Relaxed crystal structures

Ti2WSi6 (P6222), relaxed in r2SCAN:
{"group": "P6_222", "cell": {"a": 8.096, "c": 6.504}, "sites": [["W", "3d", 0.5, 0, 0.5], ["Ti", "6j", 0.1661, 0.3322, 0.5], ["Si", "6h", 0.1624, 0, 0.5], ["Si", "12k", 0.4939, 0.6671, 0.499]]}

TiIrSi (F-43m), relaxed in r2SCAN:
{"group": "F-43m", "cell": {"a": 5.842}, "sites": [["Ti", "4a", 0, 0, 0], ["Si", "4b", 0.5, 0.5, 0.5], ["Ir", "4c", 0.25, 0.25, 0.25]]}

Ti7Pt8AlSi8 (F-43m), relaxed in r2SCAN:
{"group": "F-43m", "cell": {"a": 11.728}, "sites": [["Al", "4a", 0, 0, 0], ["Ti", "4b", 0.5, 0.5, 0.5], ["Ti", "24g", -0.0006, 0.25, 0.25], ["Si", "24f", 0.249, 0, 0], ["Si", "4c", 0.25, 0.25, 0.25], ["Si", "4d", 0.75, 0.75, 0.75], ["Pt", "16e", 0.1252, 0.1252, 0.1252], ["Pt", "16e", 0.625, 0.625, 0.625]]}

Ti7Pt8InSi8 (F-43m), relaxed in r2SCAN:
{"group": "F-43m", "cell": {"a": 11.803}, "sites": [["In", "4a", 0, 0, 0], ["Ti", "4b", 0.5, 0.5, 0.5], ["Ti", "24g", -0.0006, 0.25, 0.25], ["Si", "24f", 0.2526, 0, 0], ["Si", "4c", 0.25, 0.25, 0.25], ["Si", "4d", 0.75, 0.75, 0.75], ["Pt", "16e", 0.1295, 0.1295, 0.1295], ["Pt", "16e", 0.625, 0.625, 0.625]]}

Ti7Pt8ZnSi8 (F-43m), relaxed in r2SCAN:
{"group": "F-43m", "cell": {"a": 11.739}, "sites": [["Zn", "4a", 0, 0, 0], ["Ti", "4b", 0.5, 0.5, 0.5], ["Ti", "24g", -0.0012, 0.25, 0.25], ["Si", "24f", 0.2489, 0, 0], ["Si", "4c", 0.25, 0.25, 0.25], ["Si", "4d", 0.75, 0.75, 0.75], ["Pt", "16e", 0.1268, 0.1268, 0.1268], ["Pt", "16e", 0.625, 0.625, 0.625]]}

Ti3VPt4Si4 (P-43m), relaxed in r2SCAN:
{"group": "P-43m", "cell": {"a": 5.852}, "sites": [["V", "1a", 0, 0, 0], ["Ti", "3c", 0, 0.5, 0.5], ["Si", "1b", 0.5, 0.5, 0.5], ["Si", "3d", 0.5, 0, 0], ["Pt", "4e", 0.2494, 0.2494, 0.2494]]}

Ti2NbSi6 (P6222), relaxed in r2SCAN:
{"group": "P6_222", "cell": {"a": 8.202, "c": 6.571}, "sites": [["Nb", "3d", 0.5, 0, 0.5], ["Ti", "6j", 0.1658, 0.3316, 0.5], ["Si", "6h", 0.1607, 0, 0.5], ["Si", "12k", 0.494, 0.667, 0.4979]]}
